Relaxed structures: Pm-3m TaIr3(100) on P42/nmc ZrO2(001)

4 cells of TaIr3(100) on 5 of ZrO2(001), with [001] along [120]; the film is strained by +3.5% and +3.5% in the plane and −2.2% along its normal. The learned potential PET-MAD placed the film on the substrate, for up to three pairs of terminations. DFT then relaxed up to 6 Å on each side of the interface, with the rest of the substrate held and the rest of the film rigid, and the same atoms of each slab alone.

The interface (36 Ir, 70 O, 12 Ta and 35 Zr atoms), relaxed in r2SCAN+rVV10:
153
Lattice="3.5958 7.1917 0 -7.1917 3.5958 0 0 0 43.2" pbc="T T F"
O -5.412 3.603 7.31
O -1.817 3.603 7.31
O 1.779 3.603 7.31
O -1.817 7.199 7.31
O 1.779 7.199 7.31
Zr -1.815 1.804 8.258
Zr -5.41 5.4 8.258
Zr -1.815 5.4 8.258
Zr 1.781 5.4 8.258
Zr -1.815 8.995 8.258
O -3.612 1.808 9.195
O -0.016 1.808 9.195
O -3.612 5.404 9.195
O -0.016 5.404 9.195
O -3.612 9 9.195
O -5.41 3.605 9.927
O -1.815 3.605 9.927
O 1.781 3.605 9.927
O -1.815 7.201 9.927
O 1.781 7.201 9.927
Zr -3.615 3.597 10.897
Zr -0.019 3.597 10.897
Zr -3.615 7.193 10.897
Zr -0.019 7.193 10.897
Zr 3.577 7.193 10.897
O -0.006 1.799 11.903
O -3.602 5.395 11.903
O -0.006 5.395 11.903
O -3.602 8.991 11.903
O -0.006 8.991 11.903
O -5.395 3.596 12.507
O -1.799 3.596 12.507
O 1.796 3.596 12.507
O -1.8 7.192 12.507
O 1.796 7.192 12.507
Zr -1.798 1.798 13.517
Zr -5.394 5.394 13.517
Zr -1.798 5.394 13.517
Zr 1.798 5.394 13.517
Zr -1.798 8.99 13.517
O -3.596 1.798 14.558
O 0 1.798 14.558
O -3.596 5.394 14.558
O 0 5.394 14.558
O -3.596 8.99 14.558
O -5.394 3.596 15.076
O -1.798 3.596 15.076
O 1.798 3.596 15.076
O -1.798 7.192 15.076
O 1.798 7.192 15.076
Zr 0 0 16.117
Zr -3.596 3.596 16.117
Zr 0 3.596 16.117
Zr -3.596 7.192 16.117
Zr 0 7.192 16.117
O -3.596 1.798 17.159
O 0 1.798 17.159
O -3.596 5.394 17.159
O 0 5.394 17.159
O -3.596 8.99 17.159
O -5.394 3.596 17.677
O -1.798 3.596 17.677
O 1.798 3.596 17.677
O -1.798 7.192 17.677
O 1.798 7.192 17.677
Zr -1.798 1.798 18.718
Zr -5.394 5.394 18.718
Zr -1.798 5.394 18.718
Zr 1.798 5.394 18.718
Zr -1.798 8.99 18.718
O -3.594 5.382 19.706
O -3.613 8.956 19.73
O -3.58 1.81 19.752
O -0.008 1.786 19.822
O 0.002 5.41 19.779
O 1.79 7.188 20.246
O -5.417 3.571 20.28
O -1.773 3.624 20.332
O 1.754 3.583 20.266
O -1.792 7.193 20.267
Zr -3.598 3.639 21.299
Zr -3.631 7.166 21.304
Zr 0.009 7.152 21.264
Zr -0.041 0.105 21.353
Zr 0.038 3.647 21.367
O -3.837 5.389 22.188
O -3.592 9.003 22.304
O -0.001 5.435 22.398
O -0.071 8.939 22.362
O -0.117 1.939 22.531
O -1.876 7.08 22.849
O 1.902 7.225 22.817
O -5.559 3.662 22.872
O -5.33 7.264 22.883
O -2.09 3.635 22.993
Zr -1.87 8.954 23.588
Zr -2.063 1.821 23.934
Zr -5.536 5.435 23.899
Zr -1.667 5.377 24.022
Zr 1.834 5.439 23.957
O 0.068 4.302 24.587
O -3.643 5.593 24.65
O -4.083 2.4 24.988
O 0.71 7.137 24.95
O -3.326 8.865 24.98
Ir -2.663 2.987 26.5
Ta -0.065 3.87 26.482
Ir -6.426 4.861 26.451
Ir -1.037 6.574 26.535
Ta -3.664 5.697 26.592
Ir -4.62 8.399 26.586
Ta -1.899 9.339 26.574
Ta 1.728 7.468 26.652
Ir -4.594 3.914 28.319
Ir -0.995 2.117 28.399
Ir -1.849 4.786 28.367
Ir 0.819 5.669 28.37
Ir -5.47 6.599 28.375
Ir -2.727 7.513 28.359
Ir -0.089 8.411 28.36
Ir -3.654 10.209 28.395
Ir -2.79 3.016 30.279
Ta -0.078 3.899 30.334
Ir -6.37 4.803 30.287
Ta -3.674 5.703 30.318
Ir -0.979 6.598 30.291
Ta 1.717 7.505 30.319
Ir -4.569 8.39 30.283
Ta -1.872 9.295 30.334
Ir -0.978 2.105 32.146
Ir -4.574 3.903 32.146
Ir -1.876 4.803 32.145
Ir 0.82 5.701 32.146
Ir -5.472 6.601 32.145
Ir -2.776 7.499 32.146
Ir -0.079 8.399 32.145
Ir -3.674 10.197 32.145
Ir -2.775 3.003 34.087
Ta -0.075 3.906 34.142
Ir -6.371 4.801 34.087
Ta -3.671 5.704 34.142
Ir -0.977 6.599 34.087
Ta 1.723 7.502 34.142
Ir -4.573 8.397 34.087
Ta -1.873 9.3 34.142
Ir -0.974 2.108 35.842
Ir -4.57 3.906 35.842
Ir -1.874 4.799 35.842
Ir 0.824 5.704 35.842
Ir -5.47 6.597 35.842
Ir -2.772 7.502 35.842
Ir -0.076 8.395 35.842
Ir -3.672 10.193 35.842

The strained slab of Pm-3m TaIr3(100) alone (36 Ir and 12 Ta atoms), relaxed in r2SCAN+rVV10:
48
Lattice="3.5958 7.1917 0 -7.1917 3.5958 0 0 0 22.4" pbc="T T F"
Ir -2.809 2.996 6.596
Ir -6.406 4.794 6.596
Ir -1.012 6.592 6.596
Ir -4.607 8.389 6.596
Ta -0.116 3.897 6.65
Ta -3.712 5.696 6.65
Ta 1.682 7.494 6.65
Ta -1.914 9.291 6.65
Ir -1.013 2.098 8.387
Ir -4.609 3.896 8.387
Ir -1.913 4.795 8.387
Ir 0.785 5.694 8.387
Ir -5.508 6.593 8.387
Ir -2.811 7.492 8.387
Ir -0.115 8.391 8.387
Ir -3.71 10.189 8.387
Ir -2.811 2.997 10.326
Ir -6.407 4.795 10.326
Ir -1.013 6.593 10.326
Ir -4.609 8.391 10.326
Ta -0.114 3.896 10.368
Ta -3.71 5.694 10.368
Ta 1.684 7.492 10.368
Ta -1.912 9.29 10.368
Ir -1.014 2.098 12.172
Ir -4.61 3.895 12.172
Ir -1.912 4.795 12.172
Ir 0.784 5.694 12.172
Ir -5.508 6.593 12.172
Ir -2.812 7.491 12.172
Ir -0.114 8.391 12.172
Ir -3.71 10.189 12.172
Ir -2.811 2.995 14.114
Ir -6.407 4.793 14.114
Ir -1.013 6.591 14.114
Ir -4.609 8.389 14.114
Ta -0.111 3.898 14.169
Ta -3.707 5.696 14.169
Ta 1.687 7.494 14.169
Ta -1.909 9.292 14.169
Ir -1.01 2.101 15.868
Ir -4.605 3.899 15.868
Ir -1.91 4.791 15.868
Ir 0.788 5.696 15.868
Ir -5.506 6.589 15.868
Ir -2.807 7.494 15.868
Ir -0.112 8.387 15.868
Ir -3.708 10.185 15.868

The interface (36 Ir, 70 O, 12 Ta and 35 Zr atoms), relaxed in r2SCAN+rVV10:
153
Lattice="3.5958 7.1917 0 -7.1917 3.5958 0 0 0 43.2" pbc="T T F"
O -5.412 3.603 7.215
O -1.817 3.603 7.215
O 1.779 3.603 7.215
O -1.817 7.199 7.215
O 1.779 7.199 7.215
Zr -1.815 1.804 8.162
Zr -5.41 5.4 8.162
Zr -1.815 5.4 8.162
Zr 1.781 5.4 8.162
Zr -1.815 8.995 8.162
O -3.612 1.808 9.1
O -0.016 1.808 9.1
O -3.612 5.404 9.1
O -0.016 5.404 9.1
O -3.612 9 9.1
O -5.41 3.605 9.832
O -1.815 3.605 9.832
O 1.781 3.605 9.832
O -1.815 7.201 9.832
O 1.781 7.201 9.832
Zr -3.615 3.597 10.802
Zr -0.019 3.597 10.802
Zr -3.615 7.193 10.802
Zr -0.019 7.193 10.802
Zr 3.577 7.193 10.802
O -0.006 1.799 11.807
O -3.602 5.395 11.807
O -0.006 5.395 11.807
O -3.602 8.991 11.807
O -0.006 8.991 11.807
O -5.395 3.596 12.412
O -1.799 3.596 12.412
O 1.796 3.596 12.412
O -1.8 7.192 12.412
O 1.796 7.192 12.412
Zr -1.798 1.798 13.422
Zr -5.394 5.394 13.422
Zr -1.798 5.394 13.422
Zr 1.798 5.394 13.422
Zr -1.798 8.99 13.422
O -3.596 1.798 14.463
O 0 1.798 14.463
O -3.596 5.394 14.463
O 0 5.394 14.463
O -3.596 8.99 14.463
O -5.394 3.596 14.981
O -1.798 3.596 14.981
O 1.798 3.596 14.981
O -1.798 7.192 14.981
O 1.798 7.192 14.981
Zr 0 0 16.022
Zr -3.596 3.596 16.022
Zr 0 3.596 16.022
Zr -3.596 7.192 16.022
Zr 0 7.192 16.022
O -3.596 1.798 17.063
O 0 1.798 17.063
O -3.596 5.394 17.063
O 0 5.394 17.063
O -3.596 8.99 17.063
O -5.394 3.596 17.582
O -1.798 3.596 17.582
O 1.798 3.596 17.582
O -1.798 7.192 17.582
O 1.798 7.192 17.582
Zr -1.798 1.798 18.623
Zr -5.394 5.394 18.623
Zr -1.798 5.394 18.623
Zr 1.798 5.394 18.623
Zr -1.798 8.99 18.623
O -3.595 1.806 19.624
O -3.598 5.408 19.642
O 0 5.409 19.649
O -0.001 1.813 19.657
O -3.596 8.996 19.656
O -5.399 3.614 20.209
O -1.805 3.625 20.212
O 1.794 3.619 20.238
O -1.793 7.203 20.216
O 1.805 7.209 20.211
Zr -3.616 3.656 21.219
Zr -0.012 3.654 21.234
Zr -3.589 7.226 21.236
Zr 0.019 7.212 21.213
Zr 0.001 0.046 21.265
O -3.61 1.83 22.173
O -3.662 5.432 22.217
O 0.034 5.439 22.239
O 0.012 1.868 22.255
O -3.613 9.012 22.259
O -5.463 3.634 22.862
O -1.746 3.666 22.852
O -1.888 7.205 22.866
O 1.867 7.251 22.864
O 1.794 3.651 22.981
Zr -1.784 1.881 23.773
Zr -1.822 9.001 23.775
Zr -5.405 5.431 23.867
Zr -1.779 5.441 23.89
Zr 1.813 5.465 23.897
O -3.601 1.95 24.595
O -3.624 4.98 24.67
O 0.041 6.032 24.665
O -0.059 1.695 24.878
O -3.532 9.372 24.869
Ir 0.007 0.154 26.481
Ir -0.918 2.893 26.506
Ir -2.667 8.222 26.514
Ir -3.588 1.961 26.582
Ir 1.803 3.76 26.601
Ir -4.462 4.717 26.566
Ir 0.879 6.39 26.564
Ir -1.791 5.557 26.688
Ta -1.788 1.042 28.237
Ta -5.39 2.875 28.24
Ir 0.917 1.905 28.333
Ta 0.021 4.627 28.286
Ir 2.687 5.608 28.337
Ta -3.604 6.481 28.286
Ir -2.648 3.686 28.363
Ir -0.93 7.429 28.366
Ir 0.005 0.163 30.287
Ir -3.589 1.962 30.296
Ir -0.891 2.862 30.288
Ir 1.803 3.758 30.275
Ir -4.491 4.65 30.277
Ir -1.792 5.557 30.274
Ir 0.909 6.464 30.278
Ir -2.694 8.25 30.288
Ta -1.794 1.062 32.079
Ir 0.907 1.962 32.143
Ta -5.39 2.859 32.079
Ir -2.689 3.759 32.143
Ta 0.004 4.657 32.079
Ir 2.705 5.557 32.143
Ta -3.592 6.455 32.079
Ir -0.891 7.355 32.143
Ir 0.006 0.164 34.078
Ir -3.59 1.962 34.078
Ir -0.892 2.857 34.076
Ir 1.804 3.76 34.078
Ir -4.488 4.655 34.076
Ir -1.792 5.558 34.078
Ir 0.906 6.453 34.076
Ir -2.69 8.251 34.076
Ta -1.794 1.064 35.844
Ta -5.39 2.862 35.844
Ta 0.004 4.66 35.844
Ta -3.592 6.458 35.844
Ir 0.91 1.956 35.898
Ir -2.685 3.754 35.898
Ir 2.708 5.552 35.898
Ir -0.887 7.35 35.898

The strained slab of Pm-3m TaIr3(100) alone (36 Ir and 12 Ta atoms), relaxed in r2SCAN+rVV10:
48
Lattice="3.5958 7.1917 0 -7.1917 3.5958 0 0 0 22.4" pbc="T T F"
Ir 0.022 0.264 6.584
Ir -3.574 2.062 6.584
Ir -0.877 2.961 6.584
Ir 1.82 3.86 6.584
Ir -4.473 4.759 6.584
Ir -1.776 5.658 6.584
Ir 0.921 6.557 6.584
Ir -2.675 8.355 6.584
Ta -1.776 1.163 8.226
Ta -5.372 2.961 8.226
Ta 0.022 4.759 8.226
Ta -3.574 6.557 8.226
Ir 0.921 2.062 8.315
Ir -2.675 3.86 8.315
Ir 2.719 5.658 8.315
Ir -0.877 7.456 8.315
Ir 0.022 0.265 10.265
Ir -3.574 2.063 10.265
Ir -0.877 2.961 10.265
Ir 1.82 3.86 10.265
Ir -4.473 4.758 10.265
Ir -1.776 5.658 10.265
Ir 0.921 6.556 10.265
Ir -2.675 8.354 10.265
Ta -1.778 1.163 12.049
Ta -5.374 2.961 12.049
Ta 0.02 4.759 12.049
Ta -3.576 6.557 12.049
Ir 0.923 2.063 12.112
Ir -2.673 3.861 12.112
Ir 2.721 5.659 12.112
Ir -0.875 7.457 12.112
Ir 0.021 0.265 14.047
Ir -3.574 2.063 14.047
Ir -0.876 2.958 14.045
Ir 1.819 3.861 14.047
Ir -4.472 4.756 14.045
Ir -1.776 5.659 14.047
Ir 0.922 6.554 14.045
Ir -2.674 8.352 14.045
Ta -1.778 1.166 15.813
Ta -5.374 2.963 15.813
Ta 0.02 4.761 15.813
Ta -3.576 6.559 15.813
Ir 0.926 2.057 15.868
Ir -2.67 3.855 15.868
Ir 2.724 5.653 15.868
Ir -0.872 7.451 15.868
